Relaxed point defects in Hf2N (P42/mnm)

Each is one defect in a periodic cell, named by the atoms that it adds and removes. Nearby atoms may have rearranged, and its site needn't be the most stable one. Unless it was free, the lattice is the bulk crystal's, which may come from another functional.

Cr in place of one Hf atom (CrHf31N16, net moment 2 μB), relaxed in r2SCAN:
48
Lattice="5.3247 5.3247 -6.4992 5.3247 -5.3247 -6.4992 -5.3247 -5.3247 -6.4992" pbc="T T T"
Hf 4.278 -4.196 -17.897
Hf 3.763 -6.882 -16.26
Hf 4.245 -4.241 -14.62
N 2.664 -2.677 -14.623
Hf 3.727 -6.916 -12.996
N 0.002 -5.348 -12.996
Hf 1.579 -3.765 -12.997
Hf 3.782 -1.603 -12.997
Hf 9.099 -1.544 -12.996
Hf 1.073 -6.45 -11.368
Hf -1.079 -4.227 -11.366
Hf 4.245 -4.24 -11.373
N 2.664 -2.677 -11.37
Hf 1.124 -1.057 -11.398
Hf 6.417 -1.089 -11.366
Hf 4.208 1.078 -11.368
N 0.023 0.02 -9.77
Hf -1.575 -6.896 -9.747
Hf 3.763 -6.882 -9.733
N 0.002 -5.325 -9.747
Hf 1.58 -3.754 -9.747
Hf 3.749 -1.571 -9.747
N 5.327 0 -9.747
Hf 1.595 1.585 -9.742
Hf 6.905 1.571 -9.747
Hf 1.093 -6.414 -8.128
Hf -1.116 -4.247 -8.126
Hf 4.278 -4.196 -8.096
N -2.684 -2.685 -8.086
N 2.65 -2.664 -8.124
Hf 1.079 -1.09 -8.121
Hf 6.398 -1.125 -8.125
Hf 4.246 1.098 -8.128
N 2.678 2.676 -8.109
N -5.249 -5.252 -6.497
N -0.022 -5.324 -6.497
Cr -3.745 -3.755 -6.497
Hf 1.57 -3.756 -6.497
Hf 3.717 -1.539 -6.497
N -0.004 -0.006 -6.497
Hf 1.583 1.574 -6.497
N -2.683 -2.685 -4.908
N 2.65 -2.664 -4.871
Hf 1.079 -1.09 -4.874
N 2.679 2.676 -4.886
Hf 1.595 1.585 -3.253
N 0.023 0.02 -3.225
Hf 1.124 -1.057 -1.597

Cr in place of one N atom (CrHf32N15, net moment 0.1 μB), relaxed in r2SCAN:
48
Lattice="5.3247 5.3247 -6.4992 5.3247 -5.3247 -6.4992 -5.3247 -5.3247 -6.4992" pbc="T T T"
Hf 4.105 -4.305 -17.659
Hf 6.812 -3.656 -16.261
Hf 4.154 -4.297 -14.582
N 2.663 -2.662 -14.599
Hf 1.588 -8.873 -12.996
N 0.005 -5.321 -12.997
Hf 6.816 -3.682 -12.996
Hf 1.427 -3.593 -12.997
Hf 3.8 -1.617 -12.997
Cr 0.01 -0.001 -12.997
Hf 1.199 -6.283 -11.38
Hf -1.189 -4.359 -11.38
Hf 4.154 -4.297 -11.411
N 2.663 -2.662 -11.394
Hf 6.445 -1.041 -11.376
Hf 4.214 1.047 -11.375
Hf 1.232 -1.016 -11.155
N 0.004 -5.322 -9.751
Hf -1.477 -1.662 -9.762
Hf 6.828 1.647 -9.75
Hf -1.493 -6.966 -9.744
Hf 1.504 -3.678 -9.744
Hf 6.812 -3.656 -9.732
Hf 3.832 -1.641 -9.749
N 5.329 0.003 -9.742
N 0.006 0.003 -9.621
Hf 4.105 -4.305 -8.334
N -2.638 -2.64 -8.171
N 2.648 2.647 -8.171
Hf 1.12 -6.366 -8.118
Hf -1.111 -4.277 -8.118
N 2.673 -2.658 -8.098
Hf 1.181 -1.022 -8.083
Hf 6.524 -0.959 -8.114
Hf 4.135 0.966 -8.114
N 0.004 -5.322 -6.497
Hf 1.533 -3.701 -6.497
Hf 3.908 -1.725 -6.497
Hf -1.481 -1.636 -6.497
N 0.005 0.003 -6.497
Hf 3.745 3.557 -6.497
N 2.673 -2.658 -4.896
Hf 1.181 -1.022 -4.912
N -2.639 -2.64 -4.823
N 2.648 2.647 -4.824
N 0.005 0.003 -3.374
Hf -1.477 -1.662 -3.233
Hf 1.232 -1.016 -1.839
